Relaxed surfaces of SrKRh4As4 (Cmmm)

Miller indices refer to the conventional cell with roughly a = 5.7 Å, b = 12.8 Å, c = 5.7 Å. A slab's termination, or an adsorbate's site, needn't be the most stable one. Unless it was free, the lattice is the bulk crystal's, which may come from another functional.

A (010) slab with C added as an adsorbate (16 As, 1 C, 4 K, 16 Rh and 4 Sr atoms), relaxed in r2SCAN with the first 26 atoms held:
41
Lattice="5.6774 0 0 0 11.3513 0 0 0 28.2596" pbc="T T F"
K 2.839 8.295 6.608
Sr 0 0.112 7.069
As 2.839 0.009 8.265
As 0 8.526 8.264
As 0 2.882 8.367
As 2.839 5.639 8.388
Rh 1.435 1.432 9.72
Rh 4.242 1.432 9.72
Rh 1.41 7.108 9.697
Rh 4.267 7.108 9.697
Rh 1.428 9.929 9.685
Rh 4.249 9.929 9.685
Rh 1.418 4.259 9.763
Rh 4.259 4.259 9.763
As 0 -0.001 11.045
As 2.839 2.851 11.14
As 0 5.702 11.091
As 2.839 8.497 11.087
Sr 0 2.796 12.88
K 2.839 5.705 12.88
Sr 0 8.564 12.88
K 2.839 11.325 12.88
As 2.839 2.851 14.62
As 0 -0.001 14.715
As 0 5.702 14.668
As 2.839 8.497 14.673
Rh 1.431 1.422 16.036
Rh 4.247 1.422 16.038
Rh 1.411 4.259 15.994
Rh 4.267 4.259 15.995
Rh 1.372 7.169 16.087
Rh 4.308 7.17 16.089
Rh 1.386 9.885 16.053
Rh 4.29 9.886 16.051
C 0.001 8.551 16.952
As 2.84 5.665 17.314
As 0.001 2.862 17.405
As 2.838 11.323 17.421
Sr 0 11.272 18.668
As 5.676 8.285 18.864
K 2.838 7.538 19.876

A (010) slab with C added as an adsorbate (16 As, 1 C, 4 K, 16 Rh and 4 Sr atoms), relaxed in r2SCAN with the first 26 atoms held:
41
Lattice="5.6774 0 0 0 11.3513 0 0 0 28.2596" pbc="T T F"
K 2.839 8.295 6.608
Sr 0 0.112 7.069
As 2.839 0.009 8.265
As 0 8.526 8.264
As 0 2.882 8.367
As 2.839 5.639 8.388
Rh 1.435 1.432 9.72
Rh 4.242 1.432 9.72
Rh 1.41 7.108 9.697
Rh 4.267 7.108 9.697
Rh 1.428 9.929 9.685
Rh 4.249 9.929 9.685
Rh 1.418 4.259 9.763
Rh 4.259 4.259 9.763
As 0 -0.001 11.045
As 2.839 2.851 11.14
As 0 5.702 11.091
As 2.839 8.497 11.087
Sr 0 2.796 12.88
K 2.839 5.705 12.88
Sr 0 8.564 12.88
K 2.839 11.325 12.88
As 2.839 2.851 14.62
As 0 -0.001 14.715
As 0 5.702 14.668
As 2.839 8.497 14.673
Rh 1.434 1.43 16.021
Rh 4.243 1.43 16.021
Rh 1.424 4.266 15.991
Rh 4.254 4.266 15.991
Rh 1.427 9.93 16.036
Rh 4.25 9.93 16.036
Rh 1.42 7.097 16.053
Rh 4.258 7.097 16.053
As 0 2.862 17.349
As 2.839 5.637 17.385
As 0 8.534 17.419
As 2.839 0.016 17.529
Sr 0 0.145 18.959
K 2.839 8.346 19.226
C 2.839 11.183 19.308

A (010) slab (16 As, 4 K, 16 Rh and 4 Sr atoms), relaxed in r2SCAN with the first 26 atoms held:
40
Lattice="5.6774 0 0 0 11.3513 0 0 0 28.2596" pbc="T T F"
K 2.839 8.295 6.608
Sr 0 0.112 7.069
As 2.839 0.009 8.265
As 0 8.526 8.264
As 0 2.882 8.367
As 2.839 5.639 8.388
Rh 1.435 1.432 9.72
Rh 4.242 1.432 9.72
Rh 1.41 7.108 9.697
Rh 4.267 7.108 9.697
Rh 1.428 9.929 9.685
Rh 4.249 9.929 9.685
Rh 1.418 4.259 9.763
Rh 4.259 4.259 9.763
As 0 -0.001 11.045
As 2.839 2.851 11.14
As 0 5.702 11.091
As 2.839 8.497 11.087
Sr 0 2.796 12.88
K 2.839 5.705 12.88
Sr 0 8.564 12.88
K 2.839 11.325 12.88
As 2.839 2.851 14.62
As 0 -0.001 14.715
As 0 5.702 14.668
As 2.839 8.497 14.673
Rh 1.434 1.433 16.037
Rh 4.243 1.433 16.037
Rh 1.418 4.259 15.995
Rh 4.259 4.259 15.995
Rh 1.41 7.108 16.061
Rh 4.267 7.108 16.061
Rh 1.427 9.928 16.073
Rh 4.25 9.928 16.073
As 0 2.884 17.394
As 2.839 5.64 17.372
As 2.839 0.01 17.49
As 0 8.525 17.499
Sr 0 0.112 18.692
K 2.839 8.296 19.158
